Relaxed point defects in Pr2TcO5 (I4/m)

Each is one defect in a periodic cell, named by the atoms that it adds and removes. Nearby atoms may have rearranged, and its site needn't be the most stable one. Unless it was free, the lattice is the bulk crystal's, which may come from another functional.

O in place of one Pr atom (O41Pr15Tc8, charge -3), loosely relaxed in r2SCAN:
64
Lattice="8.8961 0 -5.9012 0 -8.8961 -5.9012 0 8.8961 -5.9012" pbc="T T T"
Pr 7.906 -2.82 -14.805
Pr 6.037 0.916 -14.809
O 4.565 -0.22 -13.568
O 5.399 2.857 -13.421
O 8.867 -4.439 -13.298
O 6.103 -3.566 -13.261
O 7.257 -0.862 -13.326
O 8.033 1.676 -13.305
O 8.863 4.423 -13.31
Tc 8.881 0.025 -12.914
Pr 5.363 -1.56 -11.938
Pr 7.24 -5.344 -11.823
Pr 7.201 3.564 -11.824
O 4.904 0.572 -10.854
Tc 0.007 0.005 -10.717
O 8.04 -7.205 -10.363
O 5.265 -6.088 -10.393
O 6.085 -3.573 -10.366
O 6.101 5.415 -10.39
O 8.865 -4.44 -10.344
O 3.479 -2.824 -10.347
O 0.776 -1.722 -10.32
O 7.294 -0.88 -10.341
O 8.061 1.665 -10.323
O 2.749 3.724 -10.257
O 8.856 4.419 -10.341
O 7.199 8.083 -10.327
O 1.61 0.764 -10.165
O 5.476 2.979 -10.162
Tc 4.409 -4.41 -9.983
O 4.675 -0.594 -9.962
Tc 4.411 4.429 -9.916
Pr 7.911 -2.81 -8.856
Pr 0.907 2.801 -8.915
Pr 2.721 -0.961 -8.755
Pr 6.085 0.947 -8.846
Tc 4.412 -4.517 -7.797
Tc 4.402 4.478 -7.734
O 2.733 -5.172 -7.471
O 6.087 -3.547 -7.363
O 0.836 -1.678 -7.383
O 7.199 -0.83 -7.43
O 4.381 0.078 -7.376
O 1.661 0.854 -7.366
O 8.007 1.679 -7.385
O 5.278 2.82 -7.37
O 2.73 3.604 -7.392
O 0.788 7.181 -7.401
O 3.602 -2.735 -7.334
O 3.535 6.118 -7.321
Pr 1.657 -3.523 -5.91
Pr 5.332 -1.624 -5.94
Pr 3.513 1.666 -5.915
Pr 1.582 5.348 -5.908
Tc 0.005 0.001 -4.829
O 3.619 -2.716 -4.477
O 4.415 0.059 -4.51
O 1.678 0.847 -4.456
O 2.731 3.574 -4.46
O 0.863 -1.678 -4.447
Pr 2.827 -0.906 -2.993
Pr 0.911 2.797 -2.937
O 1.583 0.807 -1.64
Tc 0.012 -0.007 -1.117

O in place of one Pr atom (O41Pr15Tc8, charge -5), loosely relaxed in r2SCAN:
64
Lattice="8.8961 0 -5.9012 0 -8.8961 -5.9012 0 8.8961 -5.9012" pbc="T T T"
Pr 7.929 -2.813 -14.753
Pr 6.056 0.92 -14.738
O 4.631 -0.319 -13.551
O 5.4 2.885 -13.408
O 8.88 -4.45 -13.271
O 7.272 -0.87 -13.279
O 8.054 1.677 -13.3
O 8.869 4.415 -13.286
O 6.122 -3.572 -13.235
O 3.672 1.567 -11.852
Pr 7.246 -5.361 -11.801
Pr 5.318 -1.547 -11.797
Pr 7.196 3.543 -11.8
Tc 0 -0.014 -10.699
O 5.287 -6.107 -10.365
O 6.125 -3.571 -10.367
O 3.526 -2.789 -10.39
O 6.132 5.368 -10.364
O 8.018 -7.214 -10.337
O 8.883 -4.45 -10.33
O 0.788 -1.733 -10.315
O 7.269 -0.868 -10.321
O 8.055 1.677 -10.302
O 8.87 4.415 -10.314
O 7.188 8.062 -10.28
O 1.576 0.778 -10.156
O 5.409 2.883 -10.189
O 2.753 3.741 -10.229
O 4.619 -0.304 -10.056
Tc 4.432 -4.424 -9.977
Tc 4.432 4.42 -9.885
Pr 6.057 0.919 -8.862
Pr 0.932 2.785 -8.889
Pr 7.931 -2.815 -8.848
Pr 2.846 -0.919 -8.837
Tc 4.433 -4.47 -7.818
Tc 4.429 4.471 -7.723
O 2.751 -5.146 -7.48
O 0.867 -1.697 -7.385
O 7.189 -0.835 -7.419
O 1.704 0.861 -7.373
O 8.016 1.681 -7.359
O 2.734 3.585 -7.354
O 0.789 7.162 -7.383
O 6.136 -3.528 -7.333
O 3.632 -2.699 -7.325
O 4.432 0.063 -7.331
O 5.286 2.79 -7.332
O 3.524 6.105 -7.315
Tc 0.026 -0.002 -6.976
Tc 8.894 -0.015 -6.997
Pr 1.693 -3.523 -5.9
Pr 5.348 -1.632 -5.898
Pr 3.517 1.656 -5.899
Pr 1.599 5.337 -5.898
Tc 0.026 -0.002 -4.823
O 3.629 -2.704 -4.469
O 4.429 0.061 -4.467
O 0.867 -1.697 -4.413
O 1.704 0.864 -4.425
O 2.736 3.588 -4.444
Pr 2.844 -0.919 -2.958
Pr 0.933 2.783 -2.909
O 1.571 0.779 -1.64

O in place of one Pr atom (O41Pr15Tc8, charge -2, atomic moments summing to 0.9 μB), loosely relaxed in r2SCAN:
64
Lattice="8.8961 0 -5.9012 0 -8.8961 -5.9012 0 8.8961 -5.9012" pbc="T T T"
Pr 6.129 1.011 -14.799
Pr 7.927 -2.796 -14.731
O 4.624 -0.04 -13.379
O 5.435 2.891 -13.401
O 8.886 -4.415 -13.274
O 7.241 -0.815 -13.282
O 8.073 1.699 -13.287
O 8.888 4.464 -13.28
O 6.122 -3.575 -13.24
O 3.431 -0.225 -12.546
Pr 7.257 -5.313 -11.796
Pr 7.228 3.592 -11.796
Pr 5.291 -1.563 -11.715
Tc 0.044 0.016 -10.65
O 3.542 -2.78 -10.356
O 8.035 -7.186 -10.304
O 5.303 -6.069 -10.347
O 8.88 -4.416 -10.314
O 6.093 -3.542 -10.342
O 0.815 -1.678 -10.315
O 7.288 -0.84 -10.304
O 8.072 1.699 -10.302
O 8.888 4.486 -10.324
O 6.12 5.375 -10.345
O 7.264 8.121 -10.27
O 1.58 0.819 -10.176
O 5.429 2.878 -10.226
O 2.751 3.739 -10.237
Tc 4.423 -4.419 -9.954
O 4.617 -0.214 -10.032
Tc 4.434 4.392 -9.92
Pr 7.932 -2.805 -8.847
Pr 2.882 -0.918 -8.792
Pr 6.05 0.974 -8.83
Pr 0.93 2.85 -8.837
Tc 4.429 -4.495 -7.77
Tc 4.452 4.466 -7.738
O 2.753 -5.159 -7.452
O 0.843 -1.66 -7.376
O 7.218 -0.792 -7.411
O 1.681 0.861 -7.376
O 3.583 6.095 -7.377
O 0.774 7.215 -7.384
O 6.11 -3.515 -7.332
O 3.636 -2.718 -7.306
O 4.444 0.062 -7.288
O 7.979 1.716 -7.328
O 5.286 2.803 -7.318
O 2.764 3.61 -7.342
Tc 0.003 0.015 -6.986
Tc 8.856 0.028 -7.036
Pr 1.679 -3.495 -5.884
Pr 5.329 -1.644 -5.868
Pr 3.523 1.657 -5.877
Pr 1.631 5.4 -5.918
Tc 0.014 0.03 -4.802
O 3.643 -2.721 -4.448
O 0.886 -1.648 -4.391
O 4.47 0.068 -4.403
O 1.692 0.871 -4.429
O 2.755 3.612 -4.419
Pr 2.826 -0.921 -2.958
Pr 0.899 2.871 -2.955
O 1.451 0.822 -1.702

O in place of one Tc atom (O41Pr16Tc7, charge +1), loosely relaxed in r2SCAN:
64
Lattice="8.8961 0 -5.9012 0 -8.8961 -5.9012 0 8.8961 -5.9012" pbc="T T T"
Pr 8.187 -2.675 -14.87
Pr 6.217 0.71 -14.869
O 8.892 -4.435 -13.283
O 4.46 0 -13.28
O 6.004 -3.651 -13.194
O 7.289 -0.917 -13.235
O 7.977 1.607 -13.238
O 5.244 2.891 -13.205
Pr 7.319 -5.388 -11.765
Pr 5.448 -1.574 -11.839
Pr 3.506 1.574 -11.764
Pr 7.321 3.45 -11.839
O 0.006 0.012 -11.142
O 5.157 -6.009 -10.529
O 3.743 -2.891 -10.534
O 2.882 3.737 -10.519
O 6.009 5.156 -10.525
O 4.524 -0.092 -10.36
O 8.808 4.371 -10.362
O 6.174 -3.647 -10.325
O 7.248 -0.871 -10.25
O 8.022 1.65 -10.252
O 5.249 2.722 -10.337
O 7.738 -6.848 -10.103
Tc 4.449 -4.449 -10.061
O 1.163 -2.053 -10.099
O 2.045 1.153 -10.105
Tc 4.446 4.447 -10.068
O 6.845 7.738 -10.099
Pr 2.678 -0.71 -8.968
Pr 0.714 2.676 -8.97
Pr 8.01 -2.851 -8.869
Pr 6.045 0.888 -8.871
Tc 4.447 -4.446 -7.688
Tc 4.451 4.449 -7.693
O 1.601 -8.091 -7.372
O 2.774 -5.31 -7.397
O 6.12 -3.582 -7.399
O 7.296 -0.806 -7.365
O 4.439 -0.002 -7.381
O 8.091 1.6 -7.37
O 5.315 2.775 -7.407
O 0.001 4.434 -7.382
O 3.584 6.121 -7.41
O 0.807 7.296 -7.366
O 3.65 -2.887 -7.302
O 0.919 -1.606 -7.334
O 1.609 0.92 -7.335
O 2.897 3.652 -7.291
Tc 0.001 0.001 -6.924
Pr 1.575 -3.451 -5.937
Pr 5.389 -1.573 -5.862
Pr 3.453 1.573 -5.938
Pr 1.576 5.387 -5.866
Tc 0.002 0.002 -4.748
O 0.089 -4.373 -4.46
O 4.37 0.091 -4.457
O 3.645 -2.725 -4.436
O 1.649 0.874 -4.353
O 2.723 3.645 -4.426
O 0.872 -1.648 -4.35
Pr 2.852 -0.887 -2.968
Pr 0.887 2.85 -2.966
Tc -0.001 0 -0.977

O in place of one Tc atom (O41Pr16Tc7, charge +3, atomic moments summing to 1.8 μB), loosely relaxed in r2SCAN:
64
Lattice="8.8961 0 -5.9012 0 -8.8961 -5.9012 0 8.8961 -5.9012" pbc="T T T"
Pr 8.124 -2.729 -14.929
Pr 6.166 0.778 -14.924
O 8.892 -4.405 -13.282
O 7.311 -0.881 -13.256
O 4.489 -0.001 -13.281
O 8.016 1.585 -13.26
O 6.009 -3.668 -13.198
O 5.231 2.881 -13.219
Pr 5.425 -1.598 -11.857
Pr 7.301 3.471 -11.854
Pr 7.324 -5.383 -11.761
Pr 3.51 1.567 -11.76
O 0 -0.001 -11.141
O 5.162 -6.002 -10.535
O 3.735 -2.897 -10.538
O 2.885 3.73 -10.517
O 6.01 5.165 -10.52
O 4.565 -0.107 -10.369
O 8.796 4.329 -10.371
O 6.164 -3.638 -10.321
O 5.26 2.733 -10.349
O 7.293 -0.85 -10.234
O 8.046 1.605 -10.229
O 7.769 -6.816 -10.074
Tc 4.448 -4.449 -10.054
O 1.131 -2.079 -10.074
O 2.078 1.122 -10.072
Tc 4.447 4.448 -10.069
O 6.817 7.773 -10.069
Pr 2.731 -0.777 -9.02
Pr 0.775 2.726 -9.027
Pr 7.983 -2.89 -8.816
Pr 6.005 0.912 -8.822
Tc 4.448 -4.447 -7.68
Tc 4.451 4.448 -7.695
O 1.604 -8.102 -7.381
O 2.766 -5.289 -7.366
O 6.129 -3.603 -7.368
O 0.881 -1.584 -7.358
O 7.291 -0.794 -7.38
O 4.411 0.002 -7.379
O 1.585 0.881 -7.355
O 8.101 1.605 -7.374
O 5.294 2.767 -7.391
O 0.002 4.405 -7.384
O 3.605 6.13 -7.391
O 0.795 7.29 -7.376
O 3.665 -2.879 -7.317
O 2.892 3.67 -7.295
Tc 0 0 -7.041
Pr 1.597 -3.47 -5.955
Pr 3.473 1.597 -5.955
Pr 5.386 -1.564 -5.859
Pr 1.569 5.38 -5.861
Tc 0.001 0.001 -4.665
O 0.103 -4.33 -4.469
O 4.329 0.106 -4.465
O 3.636 -2.733 -4.447
O 2.733 3.636 -4.42
O 0.851 -1.604 -4.329
O 1.605 0.852 -4.333
Pr 2.891 -0.913 -2.919
Pr 0.912 2.892 -2.914
Tc -0.001 0 -0.974

O in place of one Tc atom (O41Pr16Tc7, charge -1), loosely relaxed in r2SCAN:
64
Lattice="8.8961 0 -5.9012 0 -8.8961 -5.9012 0 8.8961 -5.9012" pbc="T T T"
O 8.438 -0.22 -16.935
Pr 8.127 -2.797 -14.797
Pr 6.154 0.998 -14.795
O 7.238 -0.835 -13.376
O 6.063 -3.582 -13.264
O 4.402 0.009 -13.268
O 5.31 2.799 -13.314
O 8.885 4.479 -13.273
O 8.016 1.662 -13.181
Tc 8.886 0.003 -12.843
Pr 5.392 -1.605 -11.856
Pr 7.257 3.529 -11.849
Pr 7.262 -5.371 -11.726
Pr 3.475 1.624 -11.73
Tc 8.882 -0.016 -10.652
O 7.241 7.996 -10.479
O 5.171 -6.101 -10.417
O 3.703 -2.773 -10.407
O 4.519 -0.03 -10.356
O 5.293 2.796 -10.36
O 2.811 3.703 -10.38
O 6.092 5.355 -10.361
O 6.162 -3.65 -10.345
O 7.214 -0.887 -10.282
O 8.817 4.313 -10.341
O 1.924 1.02 -10.191
O 8.036 1.628 -10.235
O 7.804 -6.824 -10.071
O 1.052 -2.099 -10.081
Tc 4.432 -4.426 -9.975
Tc 4.464 4.476 -9.984
Pr 2.664 -0.841 -8.995
Pr 0.827 2.709 -8.969
Pr 7.972 -2.877 -8.889
Pr 6.021 0.919 -8.889
Tc 4.43 -4.458 -7.781
Tc 4.446 4.454 -7.761
O 2.778 -5.321 -7.376
O 0.005 -4.489 -7.391
O 6.101 -3.586 -7.365
O 3.594 -2.79 -7.393
O 7.24 -0.811 -7.412
O 4.43 0.022 -7.387
O 5.334 2.787 -7.389
O 2.838 3.578 -7.378
O 3.551 6.118 -7.371
O 0.756 7.302 -7.352
O 1.564 -8.111 -7.302
O 0.829 -1.667 -7.301
O 1.618 0.85 -7.33
O 8.074 1.573 -7.341
Tc 8.841 -0.024 -6.86
Pr 5.267 -1.642 -5.976
Pr 1.639 -3.504 -5.934
Pr 3.512 1.631 -5.92
Pr 1.613 5.352 -5.836
O 0.07 -4.351 -4.467
O 3.61 -2.715 -4.485
O 4.481 0.001 -4.435
O 1.684 0.847 -4.359
O 2.716 3.644 -4.446
O 0.858 -1.653 -4.342
Pr 2.873 -0.915 -2.977
Pr 0.927 2.821 -2.98

O in place of one Tc atom (O41Pr16Tc7, charge -3), loosely relaxed in r2SCAN:
64
Lattice="8.8961 0 -5.9012 0 -8.8961 -5.9012 0 8.8961 -5.9012" pbc="T T T"
O 8.885 -0.003 -17.07
Pr 8.026 -2.698 -14.881
Pr 6.184 0.859 -14.879
O 6.079 -3.587 -13.286
O 4.414 -0.014 -13.274
O 5.296 2.807 -13.284
O 8.868 4.473 -13.275
O 7.24 -0.861 -13.22
O 8.023 1.643 -13.224
Tc 8.882 -0.001 -12.829
Pr 5.374 -1.646 -11.857
Pr 7.239 3.508 -11.856
Pr 7.259 -5.365 -11.741
Pr 3.519 1.626 -11.746
Tc 8.885 0.001 -10.645
O 5.183 -6.12 -10.402
O 3.689 -2.777 -10.398
O 4.543 -0.066 -10.363
O 2.765 3.702 -10.398
O 8.817 4.341 -10.363
O 6.107 5.197 -10.401
O 6.16 -3.646 -10.341
O 7.232 -0.884 -10.263
O 7.998 1.654 -10.263
O 5.239 2.725 -10.341
O 7.825 -6.845 -10.119
O 1.046 -2.052 -10.119
O 2.038 1.059 -10.121
O 6.832 7.84 -10.118
Tc 4.435 -4.447 -9.972
Tc 4.435 4.448 -9.971
Pr 2.684 -0.855 -8.979
Pr 0.844 2.698 -8.978
Pr 7.978 -2.867 -8.88
Pr 6.019 0.905 -8.879
Tc 4.436 -4.446 -7.784
Tc 4.437 4.445 -7.782
O 1.592 -8.085 -7.383
O 2.764 -5.324 -7.382
O 0 -4.469 -7.373
O 6.105 -3.57 -7.385
O 3.573 -2.804 -7.386
O 7.28 -0.812 -7.38
O 4.46 0.014 -7.373
O 8.075 1.605 -7.38
O 5.315 2.777 -7.384
O 2.793 3.586 -7.387
O 3.559 6.118 -7.381
O 0.8 7.291 -7.383
O 0.847 -1.643 -7.32
O 1.63 0.861 -7.321
Tc 8.884 -0.001 -6.904
Pr 1.637 -3.509 -5.956
Pr 3.494 1.649 -5.956
Pr 5.351 -1.624 -5.841
Pr 1.612 5.362 -5.844
O 0.056 -4.34 -4.464
O 4.327 0.068 -4.464
O 3.634 -2.722 -4.442
O 0.874 -1.652 -4.362
O 1.641 0.888 -4.364
O 2.712 3.644 -4.441
Pr 2.857 -0.907 -2.976
Pr 0.895 2.87 -2.975

O in place of one Tc atom (O41Pr16Tc7, charge -2, atomic moments summing to 0.9 μB), loosely relaxed in r2SCAN:
64
Lattice="8.8961 0 -5.9012 0 -8.8961 -5.9012 0 8.8961 -5.9012" pbc="T T T"
O 8.442 -0.231 -16.967
Pr 8.116 -2.802 -14.804
Pr 6.163 1.008 -14.803
O 7.238 -0.837 -13.384
O 6.081 -3.576 -13.264
O 4.413 0.006 -13.266
O 5.31 2.791 -13.314
O 8.873 4.484 -13.269
O 8.012 1.664 -13.177
Tc 8.886 0.007 -12.848
Pr 5.393 -1.618 -11.869
Pr 7.244 3.537 -11.838
Pr 7.26 -5.369 -11.73
Pr 3.475 1.625 -11.716
Tc 8.88 -0.018 -10.661
O 7.228 8.025 -10.477
O 5.173 -6.107 -10.416
O 3.703 -2.766 -10.402
O 4.528 -0.041 -10.361
O 2.791 3.704 -10.381
O 6.163 -3.655 -10.336
O 7.216 -0.897 -10.293
O 8.027 1.625 -10.251
O 5.291 2.795 -10.346
O 8.826 4.304 -10.34
O 6.117 5.355 -10.341
O 7.814 -6.816 -10.074
O 1.05 -2.1 -10.094
O 1.954 1.03 -10.149
Tc 4.43 -4.426 -9.969
Tc 4.463 4.477 -9.96
Pr 2.662 -0.849 -8.997
Pr 0.853 2.715 -8.972
Pr 7.963 -2.866 -8.879
Pr 6.021 0.901 -8.878
Tc 4.426 -4.46 -7.785
Tc 4.449 4.454 -7.774
O 2.774 -5.317 -7.381
O 0.012 -4.489 -7.389
O 6.097 -3.596 -7.363
O 3.592 -2.783 -7.388
O 7.197 -0.845 -7.392
O 4.416 0.026 -7.384
O 8.064 1.57 -7.376
O 5.335 2.782 -7.392
O 2.821 3.572 -7.37
O 3.551 6.12 -7.374
O 0.766 7.3 -7.383
O 1.583 -8.092 -7.289
O 0.832 -1.665 -7.306
O 1.618 0.854 -7.318
Tc 8.835 -0.031 -6.895
Pr 5.273 -1.644 -5.971
Pr 1.648 -3.505 -5.927
Pr 3.514 1.642 -5.925
Pr 1.616 5.347 -5.845
O 0.063 -4.339 -4.467
O 3.61 -2.716 -4.464
O 0.864 -1.651 -4.354
O 4.478 0.004 -4.434
O 1.682 0.854 -4.365
O 2.714 3.646 -4.435
Pr 2.872 -0.899 -2.968
Pr 0.923 2.81 -2.97

O in place of one Tc atom (O41Pr16Tc7, charge -4, atomic moments summing to 0.9 μB), loosely relaxed in r2SCAN:
64
Lattice="8.8961 0 -5.9012 0 -8.8961 -5.9012 0 8.8961 -5.9012" pbc="T T T"
O 8.883 0 -17.03
Pr 8.031 -2.707 -14.884
Pr 6.176 0.854 -14.883
O 6.086 -3.596 -13.288
O 4.44 -0.021 -13.274
O 5.287 2.798 -13.288
O 8.862 4.445 -13.274
O 7.246 -0.871 -13.222
O 8.013 1.638 -13.224
Tc 8.883 0 -12.839
Pr 5.384 -1.652 -11.85
Pr 7.231 3.5 -11.85
Pr 7.275 -5.381 -11.755
Pr 3.503 1.609 -11.757
Tc 8.885 0.001 -10.654
O 5.182 -6.12 -10.407
O 3.691 -2.776 -10.405
O 4.55 -0.076 -10.365
O 2.765 3.703 -10.406
O 8.808 4.333 -10.366
O 6.109 5.195 -10.405
O 6.158 -3.649 -10.342
O 7.236 -0.894 -10.286
O 7.988 1.649 -10.286
O 5.236 2.726 -10.343
O 7.813 -6.821 -10.093
O 1.059 -2.074 -10.094
O 2.061 1.071 -10.095
O 6.81 7.827 -10.093
Tc 4.436 -4.448 -9.974
Tc 4.436 4.448 -9.973
Pr 2.694 -0.851 -8.982
Pr 0.84 2.708 -8.981
Pr 7.991 -2.839 -8.843
Pr 6.045 0.893 -8.843
Tc 4.436 -4.448 -7.785
Tc 4.436 4.448 -7.785
O 1.627 -8.07 -7.415
O 2.764 -5.314 -7.383
O 0.008 -4.443 -7.373
O 6.107 -3.581 -7.383
O 3.584 -2.797 -7.387
O 7.243 -0.825 -7.414
O 4.432 0.021 -7.373
O 8.059 1.64 -7.415
O 5.302 2.777 -7.383
O 2.785 3.596 -7.389
O 3.569 6.12 -7.381
O 0.813 7.257 -7.416
O 0.859 -1.637 -7.322
O 1.625 0.872 -7.322
Tc 8.883 0 -6.852
Pr 1.641 -3.5 -5.951
Pr 3.488 1.653 -5.95
Pr 5.369 -1.607 -5.855
Pr 1.596 5.381 -5.856
O 0.065 -4.333 -4.464
O 4.32 0.077 -4.464
O 3.638 -2.725 -4.442
O 0.884 -1.647 -4.386
O 1.636 0.897 -4.387
O 2.714 3.649 -4.442
Pr 2.827 -0.893 -2.941
Pr 0.881 2.839 -2.941

One O vacancy (O99Pr40Tc20, charge +2), loosely relaxed in r2SCAN:
159
Lattice="8.8961 8.8961 -5.9012 13.3441 -4.448 -2.9506 0 -8.8961 -11.8025" pbc="T T T"
O 20.538 -5.352 -19.256
O 17.804 -4.448 -19.175
Pr 16.153 -5.373 -17.716
Pr 14.243 -1.632 -17.691
Pr 19.333 -3.504 -17.624
Tc 8.751 -0.095 -16.708
O 10.101 -1.236 -16.35
O 11.683 -5.297 -16.253
O 16.126 -9.748 -16.23
O 16.953 -7.219 -16.216
O 14.203 -6.137 -16.244
O 17.783 -4.442 -16.222
O 8.927 -4.321 -16.22
O 15.012 -3.612 -16.244
O 12.511 -2.801 -16.249
O 18.607 -1.675 -16.184
O 16.086 -0.839 -16.22
O 13.216 0.041 -16.222
Tc 13.36 -4.48 -15.837
Pr 11.726 -9.78 -14.784
Pr 9.828 -6.064 -14.768
Pr 14.953 0.927 -14.758
Pr 14.966 -8.006 -14.748
Pr 7.894 -2.891 -14.653
Pr 16.847 -2.815 -14.726
Pr 20.598 -0.914 -14.744
Pr 11.833 -1.064 -14.615
Tc 4.427 -4.432 -13.665
Tc 13.37 -4.494 -13.648
O 10.572 0.828 -13.515
O 13.038 -11.684 -13.354
O 9.726 -1.693 -13.383
O 7.213 -0.832 -13.36
O 8.048 1.693 -13.371
O 9.825 -10.572 -13.284
O 7.266 -9.769 -13.303
O 13.325 -8.872 -13.257
O 10.559 -8.037 -13.314
O 8.053 -7.238 -13.302
O 5.294 -6.121 -13.268
O 14.202 -6.141 -13.264
O 11.674 -5.292 -13.263
O 8.885 -4.472 -13.268
O 17.787 -4.464 -13.274
O 18.641 -1.677 -13.295
O 16.122 -0.858 -13.301
O 19.456 0.838 -13.311
O 16.937 1.657 -13.306
O 6.12 -3.613 -13.231
O 15.016 -3.611 -13.244
O 12.525 -2.809 -13.177
O 13.388 -0.008 -13.237
Tc 8.898 0.008 -12.995
Tc 8.903 -8.901 -12.898
Tc 17.784 -0.009 -12.899
Pr 3.624 -7.235 -11.917
Pr 12.385 -7.243 -11.792
Pr 7.266 -5.388 -11.782
Pr 16.166 -5.368 -11.778
Pr 10.529 -3.543 -11.789
Pr 5.36 -1.634 -11.782
Pr 14.293 -1.643 -11.754
Pr 12.442 1.636 -11.8
Pr 21.315 1.606 -11.83
Tc 8.913 0.009 -10.799
Tc 8.878 -8.894 -10.711
Tc 17.797 -0.016 -10.716
O 5.302 -6.124 -10.365
O 14.183 -6.107 -10.352
O 9.747 -1.651 -10.37
O 7.248 -0.84 -10.371
O 10.574 0.855 -10.373
O 8.063 1.656 -10.359
O 14.189 2.782 -10.354
O 13.337 -8.846 -10.296
O 10.553 -8.061 -10.312
O 8.039 -7.235 -10.31
O 2.769 -5.39 -10.35
O 11.668 -5.288 -10.342
O 8.891 -4.451 -10.329
O 6.1 -3.606 -10.338
O 15.025 -3.603 -10.324
O 3.569 -2.821 -10.348
O 12.5 -2.779 -10.321
O 18.656 -1.668 -10.311
O 16.133 -0.851 -10.291
O 13.35 0.006 -10.32
O 19.455 0.855 -10.316
O 16.932 1.665 -10.33
O 11.683 3.615 -10.325
O 8.894 4.438 -10.331
Tc 4.438 -4.463 -9.947
Tc 13.346 -4.443 -9.931
Tc 13.354 4.457 -9.943
Pr 7.982 -2.801 -8.878
Pr 11.711 -0.911 -8.865
Pr 6.09 0.915 -8.863
Pr 14.97 0.921 -8.852
Pr 9.827 2.813 -8.868
Pr 18.62 2.787 -8.904
Pr 9.809 -6.078 -8.848
Pr 16.879 -2.823 -8.844
Pr 0.957 -5.933 -8.733
Tc 4.461 -4.438 -7.762
Tc 13.334 -4.448 -7.752
Tc 13.362 4.459 -7.76
O 5.288 -6.119 -7.367
O 11.67 -5.294 -7.371
O 8.882 -4.438 -7.393
O 6.114 -3.597 -7.385
O 3.6 -2.777 -7.362
O 12.492 -2.772 -7.365
O 9.739 -1.655 -7.432
O 16.128 -0.85 -7.387
O 7.233 -0.839 -7.414
O 4.459 0.007 -7.381
O 13.344 -0.001 -7.381
O 10.571 0.855 -7.422
O 8.054 1.679 -7.412
O 16.939 1.668 -7.41
O 14.194 2.787 -7.359
O 11.678 3.628 -7.353
O 8.907 4.443 -7.385
O 15.025 5.308 -7.354
O 12.509 6.133 -7.362
O 9.734 7.218 -7.424
O 14.191 -6.118 -7.35
O 2.791 -5.278 -7.291
O 15.007 -3.605 -7.327
Tc 8.896 0.019 -7.01
Tc 17.787 -0.007 -6.996
Pr 10.564 5.377 -5.952
Pr 7.258 -5.371 -5.921
Pr 1.643 -3.493 -5.863
Pr 10.498 -3.495 -5.942
Pr 5.376 -1.622 -5.907
Pr 14.248 -1.636 -5.913
Pr 12.427 1.63 -5.918
Pr 7.28 3.568 -5.906
Tc 8.905 0.015 -4.828
O 11.639 -5.302 -4.522
O 6.126 -3.597 -4.453
O 12.489 -2.771 -4.457
O 6.106 5.304 -4.451
O 8.886 -4.44 -4.446
O 3.613 -2.767 -4.441
O 9.751 -1.651 -4.413
O 7.24 -0.822 -4.42
O 4.459 0.003 -4.431
O 13.351 0.005 -4.432
O 10.587 0.848 -4.41
O 8.084 1.71 -4.43
O 5.307 2.79 -4.439
Tc 13.27 -4.482 -4.119
Pr 7.996 -2.812 -2.96
Pr 2.823 -0.912 -2.953
Pr 6.11 0.923 -2.981
O 4.499 -0.004 -1.498
O 1.65 0.83 -1.418
